Relaxed structures from a DFT study of the etch step *AlF3 + HCl(g) → *AlF3-Cl + H (on 1 O) (HCl splitting its H-Cl bond) on fluorinated α-Al2O3(0001), with 15.3 bridging F per nm²

They can include metastable forms and reference structures, such as a clean host or a free molecule. Learned potentials proposed many of the starting structures, and made any amorphous part.

A slab (Al42ClF42HO42), relaxed in r2SCAN+rVV10 with the first 28 atoms held:
128
Lattice="12.5758 0 0 -6.2879 10.891 0 0 0 22.5" pbc="T T F"
F 10.91 0.639 6
F 1.387 1.123 6
F 3.873 1.349 6
F 6.419 2.195 6
F 9.472 2.679 6
F -0.618 2.905 6
F 1.928 3.751 6
F 4.981 4.235 6
F 7.466 4.461 6
F -2.563 5.307 6
F 0.489 5.791 6
F 2.975 6.017 6
F 5.521 6.863 6
F -4.002 7.347 6
F -1.516 7.573 6
F 1.03 8.419 6
F 4.082 8.903 6
F 6.568 9.129 6
F -3.462 9.975 6
F -0.409 10.459 6
F 2.077 10.684 6
Al 5.391 1.038 6.824
Al 0.899 2.593 6.824
Al 8.984 4.149 6.824
Al 4.492 5.705 6.824
Al 0.001 7.261 6.824
Al -4.491 8.817 6.824
Al 3.594 10.373 6.824
Al 2.696 0.519 7.153
Al 10.78 2.075 7.152
Al 6.289 3.63 7.153
Al 1.798 5.187 7.153
Al -2.694 6.742 7.153
Al 5.39 8.298 7.153
Al 0.899 9.854 7.153
O 4.28 0.077 8.066
O 6.778 0.556 8.066
O 9.605 0.924 8.066
O -0.212 1.632 8.065
O 2.287 2.112 8.066
O 5.113 2.48 8.066
O 7.873 3.188 8.066
O 10.371 3.668 8.065
O 0.622 4.036 8.066
O 3.382 4.744 8.066
O 5.88 5.224 8.066
O 8.706 5.591 8.066
O -1.11 6.3 8.066
O 1.388 6.779 8.066
O 4.215 7.147 8.066
O 6.975 7.856 8.066
O -3.103 8.336 8.066
O -0.276 8.703 8.066
O 2.483 9.411 8.066
O 4.982 9.891 8.066
O -4.768 10.259 8.065
Al 0.001 0 8.88
Al 8.085 1.556 8.882
Al 3.594 3.112 8.88
Al -0.898 4.668 8.88
Al 7.187 6.224 8.882
Al 2.696 7.78 8.882
Al -1.795 9.335 8.882
Al 5.391 1.037 9.426
Al 0.899 2.594 9.424
Al 8.982 4.15 9.425
Al 4.493 5.705 9.425
Al 0.001 7.261 9.426
Al -4.491 8.816 9.425
Al 3.594 10.372 9.426
O 8.362 0.113 10.242
O 11.189 0.483 10.243
O 1.112 0.961 10.24
O 3.869 1.669 10.243
O 6.698 2.038 10.242
O 9.197 2.518 10.241
O -0.621 3.224 10.24
O 2.206 3.594 10.24
O 4.706 4.073 10.242
O 7.463 4.78 10.241
O -2.286 5.15 10.241
O 0.214 5.628 10.243
O 2.972 6.336 10.241
O 5.799 6.706 10.241
O 8.299 7.185 10.241
O -1.52 7.892 10.242
O 1.307 8.262 10.242
O 3.807 8.74 10.242
O 6.565 9.448 10.241
O -3.184 9.817 10.241
O -0.684 10.296 10.242
Al 2.695 0.517 11.159
Al 10.778 2.076 11.159
Al 6.29 3.63 11.164
Al 1.799 5.187 11.159
Al -2.695 6.744 11.164
Al 5.39 8.297 11.164
Al 0.899 9.854 11.165
Al 8.086 1.555 11.478
Al 3.597 3.113 11.475
Al -0.901 4.67 11.474
Al 7.187 6.223 11.478
Al 2.695 7.779 11.478
Al -1.796 9.337 11.478
Al 6.288 10.887 11.475
F 7.057 0.401 12.311
F 9.604 1.242 12.308
F -0.475 1.473 12.309
F 2.556 1.962 12.308
F 5.109 2.797 12.309
F 7.601 3.025 12.31
F -1.922 3.511 12.311
F 0.616 4.343 12.308
F 3.105 4.578 12.31
F 6.157 5.068 12.31
F 8.702 5.91 12.31
F -1.382 6.137 12.309
F 1.664 6.62 12.308
F 4.21 7.464 12.31
F 6.701 7.693 12.309
F -2.826 8.182 12.31
F -0.281 9.022 12.311
F 2.21 9.247 12.311
F 5.258 9.737 12.31
F -4.773 10.582 12.311
F -2.284 10.808 12.308
H 0.889 2.595 13.98
Cl 0.936 2.633 15.259

A slab (Al42ClF42HO42), relaxed in r2SCAN+rVV10 with the first 28 atoms held:
128
Lattice="12.5758 0 0 -6.2879 10.891 0 0 0 22.5" pbc="T T F"
F 10.91 0.639 6
F 1.387 1.123 6
F 3.873 1.349 6
F 6.419 2.195 6
F 9.472 2.679 6
F -0.618 2.905 6
F 1.928 3.751 6
F 4.981 4.235 6
F 7.466 4.461 6
F -2.563 5.307 6
F 0.489 5.791 6
F 2.975 6.017 6
F 5.521 6.863 6
F -4.002 7.347 6
F -1.516 7.573 6
F 1.03 8.419 6
F 4.082 8.903 6
F 6.568 9.129 6
F -3.462 9.975 6
F -0.409 10.459 6
F 2.077 10.684 6
Al 5.391 1.038 6.824
Al 0.899 2.593 6.824
Al 8.984 4.149 6.824
Al 4.492 5.705 6.824
Al 0.001 7.261 6.824
Al -4.491 8.817 6.824
Al 3.594 10.373 6.824
Al 2.696 0.519 7.153
Al 10.78 2.075 7.153
Al 6.289 3.63 7.152
Al 1.797 5.186 7.152
Al -2.694 6.742 7.153
Al 5.391 8.298 7.152
Al 0.899 9.854 7.153
O 4.28 0.076 8.066
O 6.778 0.556 8.066
O 9.605 0.924 8.066
O -0.212 1.632 8.066
O 2.287 2.112 8.066
O 5.113 2.48 8.065
O 7.873 3.188 8.066
O 10.371 3.668 8.066
O 0.622 4.036 8.066
O 3.382 4.744 8.065
O 5.88 5.224 8.065
O 8.706 5.591 8.066
O -1.11 6.3 8.066
O 1.388 6.78 8.066
O 4.215 7.147 8.065
O 6.975 7.856 8.065
O -3.103 8.335 8.066
O -0.276 8.703 8.066
O 2.483 9.411 8.066
O 4.982 9.891 8.066
O -4.768 10.259 8.066
Al 0.001 0 8.882
Al 8.086 1.556 8.881
Al 3.594 3.112 8.88
Al -0.898 4.668 8.882
Al 7.187 6.224 8.88
Al 2.695 7.779 8.881
Al -1.796 9.335 8.882
Al 5.39 1.036 9.425
Al 0.899 2.593 9.426
Al 8.984 4.149 9.426
Al 4.492 5.705 9.423
Al 0 7.262 9.425
Al -4.49 8.817 9.425
Al 3.594 10.373 9.426
O 8.361 0.113 10.241
O 11.189 0.482 10.242
O 1.112 0.961 10.242
O 3.87 1.668 10.241
O 6.697 2.038 10.241
O 9.197 2.517 10.242
O -0.62 3.225 10.243
O 2.206 3.595 10.242
O 4.706 4.073 10.239
O 7.462 4.781 10.244
O -2.285 5.15 10.242
O 0.214 5.629 10.242
O 2.972 6.337 10.24
O 5.799 6.706 10.241
O 8.299 7.185 10.242
O -1.519 7.892 10.242
O 1.307 8.262 10.242
O 3.808 8.74 10.243
O 6.566 9.447 10.241
O -3.184 9.817 10.242
O -0.684 10.296 10.241
Al 2.695 0.517 11.164
Al 10.78 2.075 11.164
Al 6.288 3.628 11.157
Al 1.797 5.188 11.16
Al -2.693 6.742 11.165
Al 5.392 8.299 11.16
Al 0.898 9.855 11.164
Al 0 0 11.478
Al 8.085 1.557 11.478
Al 3.593 3.108 11.474
Al -0.895 4.667 11.479
Al 7.19 6.226 11.475
Al 2.693 7.782 11.476
Al -1.796 9.335 11.478
F 7.055 0.403 12.309
F 9.6 1.243 12.311
F -0.485 1.468 12.311
F 2.564 1.958 12.31
F 5.108 2.804 12.311
F 7.597 3.028 12.307
F -1.925 3.513 12.311
F 0.623 4.355 12.31
F 3.118 4.585 12.306
F 6.148 5.074 12.309
F 8.701 5.909 12.311
F -1.382 6.136 12.311
F 1.671 6.623 12.311
F 4.21 7.457 12.308
F 6.696 7.689 12.313
F -2.825 8.18 12.31
F -0.28 9.022 12.309
F 2.211 9.251 12.308
F 5.257 9.733 12.308
F -4.773 10.576 12.31
F -2.281 10.805 12.31
H 4.557 5.605 13.947
Cl 4.43 5.625 15.22

A slab (Al42ClF42HO42), relaxed in r2SCAN+rVV10 with the first 28 atoms held:
128
Lattice="12.5758 0 0 -6.2879 10.891 0 0 0 22.5" pbc="T T F"
F 10.91 0.639 6
F 1.387 1.123 6
F 3.873 1.349 6
F 6.419 2.195 6
F 9.472 2.679 6
F -0.618 2.905 6
F 1.928 3.751 6
F 4.981 4.235 6
F 7.466 4.461 6
F -2.563 5.307 6
F 0.489 5.791 6
F 2.975 6.017 6
F 5.521 6.863 6
F -4.002 7.347 6
F -1.516 7.573 6
F 1.03 8.419 6
F 4.082 8.903 6
F 6.568 9.129 6
F -3.462 9.975 6
F -0.409 10.459 6
F 2.077 10.684 6
Al 5.391 1.038 6.824
Al 0.899 2.593 6.824
Al 8.984 4.149 6.824
Al 4.492 5.705 6.824
Al 0.001 7.261 6.824
Al -4.491 8.817 6.824
Al 3.594 10.373 6.824
Al 5.396 8.307 7.146
Al 2.7 0.527 7.155
Al 10.782 2.076 7.15
Al 6.275 3.625 7.161
Al 1.807 5.173 7.163
Al -2.693 6.744 7.15
Al 0.896 9.856 7.15
O 4.292 0.058 8.036
O 0.596 4.042 8.039
O 6.784 0.559 8.069
O 9.607 0.923 8.069
O -0.222 1.633 8.065
O 2.273 2.109 8.06
O 5.113 2.499 8.096
O 7.871 3.189 8.076
O 10.363 3.667 8.069
O 3.408 4.744 8.087
O 5.89 5.238 8.074
O 8.71 5.591 8.069
O -1.114 6.303 8.067
O 1.392 6.775 8.072
O 4.213 7.165 8.061
O 6.975 7.859 8.064
O -3.103 8.333 8.068
O -0.27 8.699 8.068
O 2.483 9.414 8.067
O 4.984 9.892 8.069
O -4.766 10.259 8.069
Al 0.007 0.01 8.88
Al 8.089 1.554 8.879
Al -0.902 4.669 8.873
Al 7.205 6.237 8.88
Al 2.682 7.791 8.879
Al -1.792 9.339 8.876
Al 3.545 3.061 9.023
Al 5.382 1.039 9.422
Al 0.898 2.613 9.416
Al 8.989 4.144 9.427
Al 4.508 5.773 9.353
Al -0.007 7.258 9.423
Al -4.478 8.83 9.429
Al 3.605 10.371 9.428
O 8.369 0.101 10.25
O 11.198 0.479 10.248
O 1.118 0.983 10.243
O 3.887 1.628 10.178
O -0.632 3.227 10.238
O 2.166 3.635 10.165
O -2.29 5.15 10.249
O 0.203 5.629 10.239
O 5.809 6.719 10.241
O 8.303 7.186 10.243
O -1.518 7.892 10.245
O 1.315 8.239 10.247
O 3.81 8.734 10.247
O 6.577 9.453 10.246
O -3.171 9.828 10.238
O -0.666 10.288 10.237
O 6.699 2.034 10.271
O 9.199 2.51 10.252
O 4.771 4.164 10.28
O 7.47 4.769 10.261
O 3.004 6.312 10.251
H 4.154 4.24 11.03
Al 2.747 0.609 11.104
Al 1.799 5.12 11.083
Al 10.795 2.07 11.163
Al 6.338 3.597 11.189
Al -2.685 6.747 11.167
Al 5.401 8.31 11.166
Al 0.9 9.835 11.164
Al 0.04 0.007 11.475
Al 8.108 1.528 11.479
Al -0.891 4.664 11.473
Al 7.192 6.224 11.472
Al 2.702 7.747 11.477
Al -1.804 9.357 11.469
F 7.076 0.384 12.325
F 9.62 1.233 12.319
F -0.467 1.47 12.315
F 7.612 2.992 12.344
F -1.911 3.509 12.32
F 0.648 4.325 12.295
F 6.164 5.046 12.326
F 8.702 5.917 12.318
F -1.376 6.129 12.318
F 1.713 6.543 12.296
F 4.222 7.463 12.318
F 6.702 7.681 12.321
F -2.82 8.192 12.312
F -0.292 9.024 12.314
F 2.201 9.207 12.32
F 5.292 9.743 12.318
F -4.721 10.613 12.287
F -2.257 10.85 12.3
F 2.537 1.963 12.435
F 5.125 2.782 12.428
F 3.203 4.532 12.39
Al 3.604 3.046 13.196
Cl 3.609 3.09 15.247
